Relaxed structures: P-6m2 WC(11-20) on Fd-3m C(110)

5 cells of WC(11-20) on 8 of C(110), with [1-100] along [1-10]; the film is strained by +0.5% and +0.0% in the plane and −0.1% along its normal. The learned potential PET-MAD placed the film on the substrate, for up to three pairs of terminations. DFT then relaxed up to 6 Å on each side of the interface, with the rest of the substrate held and the rest of the film rigid, and the same atoms of each slab alone.

The interface (216 C, 16 H and 40 W atoms), relaxed in r2SCAN+rVV10:
272
Lattice="5.0329 0 0 0 14.2352 0 0 0 38.4" pbc="T T F"
H 2.515 1.197 6.627
H 5.032 1.197 6.627
H 1.258 3.25 6.628
H 3.774 3.25 6.628
H 2.515 4.755 6.627
H 5.032 4.755 6.627
H 1.258 6.809 6.628
H 3.774 6.809 6.628
H 2.515 8.314 6.627
H 5.032 8.314 6.627
H 1.258 10.368 6.628
H 3.774 10.368 6.628
H 2.515 11.873 6.627
H 5.032 11.873 6.627
H 1.258 13.927 6.628
H 3.774 13.927 6.628
C 0 1.797 7.539
C 2.516 1.797 7.539
C 1.258 2.65 7.539
C 3.775 2.65 7.539
C 0 5.356 7.539
C 2.516 5.356 7.539
C 1.258 6.209 7.539
C 3.775 6.209 7.539
C 0 8.915 7.539
C 2.516 8.915 7.539
C 1.258 9.768 7.539
C 3.775 9.768 7.539
C 0 12.474 7.539
C 2.516 12.474 7.539
C 1.258 13.326 7.539
C 3.775 13.326 7.539
C 1.258 0.003 8.767
C 3.774 0.003 8.767
C 0 0.886 8.768
C 2.516 0.886 8.768
C 1.258 3.561 8.767
C 3.774 3.561 8.767
C 0 4.444 8.768
C 2.516 4.444 8.768
C 1.258 7.12 8.767
C 3.774 7.12 8.767
C 0 8.003 8.768
C 2.516 8.003 8.768
C 1.258 10.679 8.767
C 3.774 10.679 8.767
C 0 11.562 8.768
C 2.516 11.562 8.768
C 0 1.778 10.023
C 2.517 1.778 10.023
C 1.258 2.669 10.023
C 3.774 2.669 10.023
C 0 5.337 10.023
C 2.517 5.337 10.023
C 1.258 6.228 10.023
C 3.774 6.228 10.023
C 0 8.896 10.023
C 2.517 8.896 10.023
C 1.258 9.786 10.023
C 3.774 9.786 10.023
C 0 12.455 10.023
C 2.517 12.455 10.023
C 1.258 13.345 10.023
C 3.774 13.345 10.023
C 1.258 0 11.278
C 3.775 0 11.278
C 0 0.89 11.278
C 2.517 0.89 11.278
C 1.258 3.559 11.278
C 3.775 3.559 11.278
C 0 4.449 11.278
C 2.517 4.449 11.278
C 1.258 7.118 11.278
C 3.775 7.118 11.278
C 0 8.007 11.278
C 2.517 8.007 11.278
C 1.258 10.676 11.278
C 3.775 10.676 11.278
C 0 11.566 11.278
C 2.517 11.566 11.278
C 0 1.779 12.536
C 2.517 1.779 12.536
C 1.258 2.669 12.536
C 3.775 2.669 12.536
C 0 5.338 12.536
C 2.517 5.338 12.536
C 1.258 6.228 12.536
C 3.775 6.228 12.536
C 0 8.897 12.536
C 2.517 8.897 12.536
C 1.258 9.787 12.536
C 3.775 9.787 12.536
C 0 12.456 12.536
C 2.517 12.456 12.536
C 1.258 13.345 12.536
C 3.775 13.345 12.536
C 1.258 0 13.794
C 3.775 0 13.794
C 0 0.89 13.794
C 2.517 0.89 13.794
C 1.258 3.559 13.794
C 3.775 3.559 13.794
C 0 4.449 13.794
C 2.517 4.449 13.794
C 1.258 7.118 13.794
C 3.775 7.118 13.794
C 0 8.007 13.794
C 2.517 8.007 13.794
C 1.258 10.676 13.794
C 3.775 10.676 13.794
C 0 11.566 13.794
C 2.517 11.566 13.794
C 0 1.779 15.052
C 2.517 1.779 15.052
C 1.258 2.669 15.052
C 3.775 2.669 15.052
C 0 5.338 15.052
C 2.517 5.338 15.052
C 1.258 6.228 15.052
C 3.775 6.228 15.052
C 0 8.897 15.052
C 2.517 8.897 15.052
C 1.258 9.787 15.052
C 3.775 9.787 15.052
C 0 12.456 15.052
C 2.517 12.456 15.052
C 1.258 13.345 15.052
C 3.775 13.345 15.052
C 1.258 0 16.311
C 3.775 0 16.311
C 0 0.89 16.311
C 2.517 0.89 16.311
C 1.258 3.559 16.311
C 3.775 3.559 16.311
C 0 4.449 16.311
C 2.517 4.449 16.311
C 1.258 7.118 16.311
C 3.775 7.118 16.311
C 0 8.007 16.311
C 2.517 8.007 16.311
C 1.258 10.676 16.311
C 3.775 10.676 16.311
C 0 11.566 16.311
C 2.517 11.566 16.311
C 2.535 8.902 17.542
C 3.747 13.342 17.545
C 2.483 1.792 17.579
C 5.012 1.786 17.566
C 1.237 2.678 17.583
C 3.763 2.682 17.561
C 0.018 5.333 17.577
C 2.527 5.335 17.567
C 1.28 6.22 17.585
C 3.805 6.221 17.553
C 0.03 8.906 17.569
C 1.273 9.789 17.588
C 3.787 9.79 17.563
C 5.021 12.45 17.575
C 2.497 12.451 17.585
C 1.233 13.332 17.575
C 1.174 0.002 18.845
C 3.702 0.016 18.762
C 2.434 0.874 18.829
C 4.962 0.864 18.802
C 3.76 3.577 18.825
C 1.33 7.13 18.842
C 3.852 7.153 18.765
C 0.08 8.013 18.829
C 2.592 7.991 18.759
C 3.787 10.689 18.826
C 1.231 3.571 18.89
C 2.527 4.446 18.852
C 0.014 4.466 18.881
C 1.275 10.672 18.909
C 2.492 11.55 18.89
C 5.023 11.549 18.855
C 3.672 2.605 19.933
C 2.65 8.862 19.922
C 3.659 13.383 19.925
C 4.909 1.76 20.032
C 2.623 5.413 19.989
C 3.875 6.289 19.966
C 3.894 9.753 20.045
C 2.395 1.773 20.127
C 1.137 2.578 20.06
C 0.075 5.429 20.102
C 0.102 8.881 20.087
C 4.89 12.492 20.109
C 2.411 12.578 20.131
C 1.102 13.321 20.055
C 1.413 6.253 20.184
C 1.424 9.651 20.195
C 2.553 1.224 21.62
C 1.948 6.851 21.638
W 3.637 8.287 21.671
C 1.98 9.874 21.685
W 3.901 11.142 21.765
C 2.456 12.525 21.768
W 4.167 14.029 21.78
W 4.12 2.696 21.887
W 3.8 5.483 21.872
C 2.431 4.045 21.978
W 1.252 8.339 23.13
W 1.543 14.03 23.083
C 4.914 1.213 23.218
W 1.519 2.641 23.157
W 1.339 5.486 23.216
C 4.664 6.935 23.194
C 4.662 9.734 23.153
W 1.361 11.192 23.183
C 4.84 12.621 23.208
C 4.807 4.099 23.261
C 2.305 1.212 24.607
C 2.163 6.929 24.61
W 3.836 8.338 24.621
C 2.176 9.753 24.601
W 3.905 11.182 24.63
C 2.277 12.627 24.61
W 3.975 14.034 24.634
W 3.955 2.642 24.676
C 2.25 4.061 24.662
W 3.883 5.504 24.676
C 4.777 1.214 26.093
W 1.413 2.64 26.081
C 4.756 4.067 26.103
W 1.383 5.496 26.088
C 4.726 6.928 26.089
W 1.365 8.344 26.07
C 4.729 9.762 26.077
W 1.392 11.187 26.068
C 4.763 12.612 26.084
W 1.423 14.029 26.063
C 2.227 1.222 27.532
W 3.908 2.646 27.536
C 2.227 4.068 27.532
W 3.908 5.493 27.536
C 2.227 6.916 27.532
W 3.908 8.34 27.536
C 2.227 9.763 27.532
W 3.908 11.187 27.536
C 2.227 12.61 27.532
W 3.908 14.034 27.536
C 4.745 1.22 28.977
W 1.402 2.645 28.977
C 4.745 4.067 28.977
W 1.402 5.492 28.977
C 4.745 6.914 28.977
W 1.402 8.339 28.977
C 4.745 9.761 28.977
W 1.402 11.186 28.977
C 4.745 12.608 28.977
W 1.402 14.033 28.977
C 2.246 1.22 30.446
C 2.246 4.067 30.446
C 2.246 6.914 30.446
C 2.246 9.761 30.446
C 2.246 12.608 30.446
W 3.915 2.646 30.479
W 3.915 5.493 30.479
W 3.915 8.34 30.479
W 3.915 11.187 30.479
W 3.915 14.034 30.479
C 4.873 1.219 31.74
C 4.873 4.066 31.74
C 4.873 6.913 31.74
C 4.873 9.76 31.74
C 4.873 12.607 31.74
W 1.296 2.644 31.77
W 1.296 5.491 31.77
W 1.296 8.338 31.77
W 1.296 11.185 31.77
W 1.296 14.032 31.77

The strained slab of P-6m2 WC(11-20) alone (40 C and 40 W atoms), relaxed in r2SCAN+rVV10:
80
Lattice="5.0329 0 0 0 14.2352 0 0 0 23.04" pbc="T T F"
W 3.958 2.587 6.549
W 3.958 5.434 6.549
W 3.958 8.281 6.549
W 3.958 11.128 6.549
W 3.958 13.975 6.549
C 2.499 1.163 6.602
C 2.499 4.01 6.602
C 2.499 6.857 6.602
C 2.499 9.704 6.602
C 2.499 12.551 6.602
C 4.906 1.163 7.889
W 1.536 2.587 7.891
C 4.906 4.01 7.889
W 1.536 5.434 7.891
C 4.906 6.857 7.889
W 1.536 8.281 7.891
C 4.906 9.704 7.889
W 1.536 11.128 7.891
C 4.906 12.552 7.889
W 1.536 13.975 7.891
C 2.371 1.163 9.355
W 4.049 2.587 9.355
C 2.371 4.01 9.355
W 4.049 5.434 9.355
C 2.371 6.857 9.355
W 4.049 8.281 9.355
C 2.371 9.704 9.355
W 4.049 11.128 9.355
C 2.371 12.551 9.355
W 4.049 13.975 9.355
C 4.887 1.163 10.807
W 1.528 2.587 10.797
C 4.887 4.01 10.807
W 1.528 5.434 10.797
C 4.887 6.857 10.807
W 1.528 8.281 10.797
C 4.887 9.704 10.807
W 1.528 11.128 10.797
C 4.887 12.552 10.807
W 1.528 13.975 10.797
C 2.365 1.163 12.249
C 2.365 4.01 12.249
C 2.365 6.857 12.249
C 2.365 9.704 12.249
C 2.365 12.551 12.249
W 4.046 2.587 12.254
W 4.046 5.434 12.254
W 4.046 8.281 12.254
W 4.046 11.128 12.254
W 4.046 13.975 12.254
C 4.883 1.161 13.695
W 1.539 2.586 13.695
C 4.883 4.008 13.695
W 1.539 5.433 13.695
C 4.883 6.855 13.695
W 1.539 8.28 13.695
C 4.883 9.702 13.695
W 1.539 11.127 13.695
C 4.883 12.55 13.695
W 1.539 13.975 13.695
C 2.383 1.161 15.164
W 4.052 2.587 15.196
C 2.383 4.008 15.164
W 4.052 5.434 15.196
C 2.383 6.855 15.164
W 4.052 8.281 15.196
C 2.383 9.702 15.164
W 4.052 11.128 15.196
C 2.383 12.549 15.164
W 4.052 13.975 15.196
C 5.011 1.16 16.457
W 1.433 2.585 16.487
C 5.011 4.007 16.457
W 1.433 5.432 16.487
C 5.011 6.854 16.457
W 1.433 8.279 16.487
C 5.011 9.701 16.457
W 1.433 11.126 16.487
C 5.011 12.548 16.457
W 1.433 13.973 16.487
